Relaxed structures: I-42d MgGeAs2(001) on P63/mmc MoTe2(0001)

3 cells of MgGeAs2(001) on 10 of MoTe2(0001), with [010] along [1-100]; the film is strained by +3.3% and −0.6% in the plane and −1.8% along its normal. The learned potential PET-MAD placed the film on the substrate, for up to three pairs of terminations. DFT then relaxed up to 6 Å on each side of the interface, with the rest of the substrate held and the rest of the film rigid, and the same atoms of each slab alone.

The interface (48 As, 24 Ge, 24 Mg, 40 Mo and 80 Te atoms), relaxed in r2SCAN+rVV10:
216
Lattice="0 6.1415 0 -17.7291 0 0 0 0 64" pbc="T T F"
Te -15.961 1.024 7.617
Te -12.415 1.024 7.617
Te -8.87 1.024 7.617
Te -5.324 1.024 7.617
Te -1.778 1.024 7.617
Te -14.188 4.094 7.617
Te -10.642 4.094 7.617
Te -7.097 4.094 7.617
Te -3.551 4.094 7.617
Te -0.005 4.094 7.617
Mo -14.19 2.048 9.407
Mo -10.644 2.048 9.407
Mo -7.099 2.048 9.407
Mo -3.553 2.048 9.407
Mo -0.007 2.048 9.407
Mo -15.963 5.119 9.407
Mo -12.417 5.119 9.407
Mo -8.871 5.119 9.407
Mo -5.326 5.119 9.407
Mo -1.78 5.119 9.407
Te -15.962 1.024 11.2
Te -12.416 1.024 11.2
Te -8.87 1.024 11.2
Te -5.325 1.024 11.2
Te -1.779 1.024 11.2
Te -14.189 4.094 11.2
Te -10.643 4.094 11.2
Te -7.098 4.094 11.2
Te -3.552 4.094 11.2
Te -0.006 4.094 11.2
Te -14.183 2.047 14.678
Te -10.637 2.047 14.678
Te -7.092 2.047 14.678
Te -3.546 2.047 14.678
Te 0 2.047 14.678
Te -15.956 5.118 14.678
Te -12.41 5.118 14.678
Te -8.865 5.118 14.678
Te -5.319 5.118 14.678
Te -1.773 5.118 14.678
Mo -15.956 1.024 16.474
Mo -12.41 1.024 16.474
Mo -8.865 1.024 16.474
Mo -5.319 1.024 16.474
Mo -1.773 1.024 16.474
Mo -14.183 4.094 16.474
Mo -10.637 4.094 16.474
Mo -7.092 4.094 16.474
Mo -3.546 4.094 16.474
Mo 0 4.094 16.474
Te -14.183 2.047 18.269
Te -10.637 2.047 18.269
Te -7.092 2.047 18.269
Te -3.546 2.047 18.269
Te 0 2.047 18.269
Te -15.956 5.118 18.269
Te -12.41 5.118 18.269
Te -8.865 5.118 18.269
Te -5.319 5.118 18.269
Te -1.773 5.118 18.269
Te -15.956 1.024 21.798
Te -12.41 1.024 21.798
Te -8.865 1.024 21.798
Te -5.319 1.024 21.798
Te -1.773 1.024 21.798
Te -14.183 4.094 21.798
Te -10.637 4.094 21.798
Te -7.092 4.094 21.798
Te -3.546 4.094 21.798
Te 0 4.094 21.798
Mo -14.183 2.047 23.593
Mo -10.637 2.047 23.593
Mo -7.092 2.047 23.593
Mo -3.546 2.047 23.593
Mo 0 2.047 23.593
Mo -15.956 5.118 23.593
Mo -12.41 5.118 23.593
Mo -8.865 5.118 23.593
Mo -5.319 5.118 23.593
Mo -1.773 5.118 23.593
Te -15.956 1.024 25.389
Te -12.41 1.024 25.389
Te -8.865 1.024 25.389
Te -5.319 1.024 25.389
Te -1.773 1.024 25.389
Te -14.183 4.094 25.389
Te -10.637 4.094 25.389
Te -7.092 4.094 25.389
Te -3.546 4.094 25.389
Te 0 4.094 25.389
Te -8.856 5.127 28.838
Te -17.712 2.042 28.893
Te -14.171 2.015 28.856
Te -10.621 2.042 28.873
Te -7.085 2.023 28.863
Te -3.524 2.042 28.876
Te -15.939 5.116 28.869
Te -12.394 5.117 28.857
Te -5.305 5.116 28.882
Te -1.753 5.128 28.866
Mo -14.159 4.051 30.63
Mo -10.605 4.115 30.643
Mo -7.123 4.07 30.631
Mo -15.928 1.016 30.683
Mo -12.399 1.019 30.666
Mo -8.852 1.003 30.671
Mo -5.303 1.041 30.674
Mo -1.765 1.011 30.681
Mo -17.718 4.111 30.663
Mo -3.504 4.09 30.661
Te -10.623 2.071 32.439
Te -15.903 5.091 32.427
Te -12.405 5.095 32.419
Te -5.337 5.09 32.376
Te -14.155 2.029 32.487
Te -7.095 2.041 32.472
Te -17.712 2.065 32.459
Te -3.526 2.056 32.472
Te -8.848 5.109 32.469
Te -1.754 5.113 32.492
As -11.122 6.114 35.103
As -17.205 0.037 35.246
As -4.939 0.008 35.189
Mg -7.246 1.241 35.833
Mg -13.328 1.327 35.857
Ge -10.198 4.035 36.019
Ge -16.178 4.071 36.015
Mg -1.575 1.341 36.22
Ge -4.196 4.047 36.191
As -15.56 0.369 37.032
As -9.572 0.37 36.994
As -12.191 3.244 37.223
As -6.285 3.237 37.224
As -3.715 0.319 37.305
As -0.335 3.294 37.36
Mg -8.154 4.644 38.397
Mg -14.04 4.659 38.402
Mg -2.192 4.643 38.538
Ge -11.027 1.633 38.62
Ge -16.91 1.651 38.697
Ge -5.197 1.665 38.724
As -12.535 0.176 39.894
As -6.662 0.163 39.933
As -0.688 0.198 39.949
As -15.394 3.012 39.981
As -9.519 2.987 39.957
As -3.623 2.987 40.003
Ge -13.958 1.608 41.324
Ge -8.048 1.608 41.324
Ge -2.138 1.608 41.324
Mg -16.909 4.676 41.304
Mg -10.999 4.676 41.304
Mg -5.089 4.676 41.304
As -15.29 0.068 42.677
As -9.38 0.068 42.677
As -3.47 0.068 42.677
As -12.616 3.138 42.675
As -6.706 3.138 42.675
As -0.796 3.138 42.675
Mg -16.908 1.605 44.048
Mg -10.999 1.605 44.048
Mg -5.089 1.605 44.048
Ge -13.954 4.672 44.028
Ge -8.044 4.672 44.028
Ge -2.134 4.672 44.028
As -15.434 3.312 45.397
As -9.524 3.312 45.397
As -3.615 3.312 45.397
As -12.479 6.043 45.392
As -6.57 6.043 45.392
As -0.66 6.043 45.392
Mg -13.954 1.605 46.741
Mg -8.044 1.605 46.741
Mg -2.134 1.605 46.741
Ge -16.913 4.679 46.761
Ge -11.003 4.679 46.761
Ge -5.093 4.679 46.761
As -15.571 0.067 48.112
As -9.661 0.067 48.112
As -3.751 0.067 48.112
As -12.335 3.139 48.114
As -6.425 3.139 48.114
As -0.515 3.139 48.114
Ge -16.909 1.601 49.464
Ge -10.999 1.601 49.464
Ge -5.089 1.601 49.464
Mg -13.954 4.675 49.485
Mg -8.044 4.675 49.485
Mg -2.134 4.675 49.485
As -12.479 0.241 50.833
As -6.57 0.241 50.833
As -0.66 0.241 50.833
As -15.434 2.972 50.829
As -9.524 2.972 50.829
As -3.615 2.972 50.829
Ge -13.939 1.598 52.17
Ge -8.029 1.598 52.17
Ge -2.119 1.598 52.17
Mg -16.94 4.689 52.222
Mg -11.03 4.689 52.222
Mg -5.12 4.689 52.222
As -15.271 0.108 53.57
As -9.362 0.108 53.57
As -3.452 0.108 53.57
As -12.605 3.069 53.613
As -6.695 3.069 53.613
As -0.786 3.069 53.613
Ge -14.376 4.32 54.713
Ge -8.466 4.32 54.713
Ge -2.557 4.32 54.713
Mg -16.555 1.869 55.018
Mg -10.646 1.869 55.018
Mg -4.736 1.869 55.018
As -15.83 3.902 56.395
As -9.92 3.902 56.395
As -4.011 3.902 56.395

The strained slab of I-42d MgGeAs2(001) alone (48 As, 24 Ge and 24 Mg atoms), relaxed in r2SCAN+rVV10:
96
Lattice="0 6.1415 0 -17.7291 0 0 0 0 34.56" pbc="T T F"
As -16.855 0.059 6.609
As -10.945 0.055 6.611
As -5.035 0.057 6.61
Ge -16.055 4.104 7.645
Ge -10.144 4.101 7.646
Ge -4.235 4.103 7.646
Mg -13.073 1.132 7.764
Mg -7.164 1.13 7.765
Mg -1.255 1.132 7.764
As -15.507 0.407 8.619
As -9.598 0.405 8.62
As -3.688 0.406 8.62
As -12.155 3.302 8.837
As -6.244 3.3 8.837
As -0.335 3.301 8.837
Mg -14.087 4.624 9.962
Mg -8.176 4.622 9.963
Mg -2.267 4.623 9.963
Ge -16.935 1.675 10.239
Ge -11.025 1.676 10.238
Ge -5.115 1.675 10.239
As -12.54 0.178 11.441
As -6.631 0.177 11.442
As -0.721 0.178 11.442
As -15.41 2.996 11.55
As -9.5 2.996 11.551
As -3.59 2.996 11.55
Mg -16.887 4.686 12.849
Mg -10.977 4.686 12.849
Mg -5.067 4.686 12.849
Ge -13.936 1.618 12.869
Ge -8.026 1.618 12.869
Ge -2.116 1.618 12.869
As -15.268 0.078 14.222
As -9.358 0.078 14.222
As -3.448 0.078 14.222
As -12.594 3.148 14.22
As -6.684 3.148 14.22
As -0.774 3.148 14.22
Mg -16.886 1.614 15.593
Mg -10.977 1.614 15.593
Mg -5.067 1.614 15.593
Ge -13.932 4.681 15.573
Ge -8.022 4.681 15.573
Ge -2.112 4.681 15.573
As -15.412 3.321 16.942
As -9.502 3.321 16.942
As -3.592 3.321 16.942
As -12.457 6.052 16.937
As -6.548 6.052 16.937
As -0.638 6.052 16.937
Mg -13.932 1.615 18.286
Mg -8.022 1.615 18.286
Mg -2.112 1.615 18.286
Ge -16.89 4.688 18.306
Ge -10.981 4.688 18.306
Ge -5.071 4.688 18.306
As -15.549 0.077 19.657
As -9.639 0.077 19.657
As -3.729 0.077 19.657
As -12.313 3.149 19.659
As -6.403 3.149 19.659
As -0.493 3.149 19.659
Ge -16.887 1.611 21.009
Ge -10.977 1.611 21.009
Ge -5.067 1.611 21.009
Mg -13.931 4.685 21.03
Mg -8.022 4.685 21.03
Mg -2.112 4.685 21.03
As -12.457 0.251 22.378
As -6.547 0.251 22.378
As -0.638 0.251 22.378
As -15.412 2.981 22.374
As -9.502 2.981 22.374
As -3.593 2.981 22.374
Ge -13.917 1.608 23.715
Ge -8.007 1.608 23.715
Ge -2.097 1.608 23.715
Mg -16.918 4.699 23.767
Mg -11.008 4.699 23.767
Mg -5.098 4.699 23.767
As -15.249 0.118 25.115
As -9.34 0.118 25.115
As -3.43 0.118 25.115
As -12.583 3.079 25.158
As -6.673 3.079 25.158
As -0.764 3.079 25.158
Ge -14.354 4.33 26.258
Ge -8.444 4.33 26.258
Ge -2.534 4.33 26.258
Mg -16.533 1.878 26.563
Mg -10.623 1.878 26.563
Mg -4.714 1.878 26.563
As -15.808 3.912 27.94
As -9.898 3.912 27.94
As -3.988 3.912 27.94
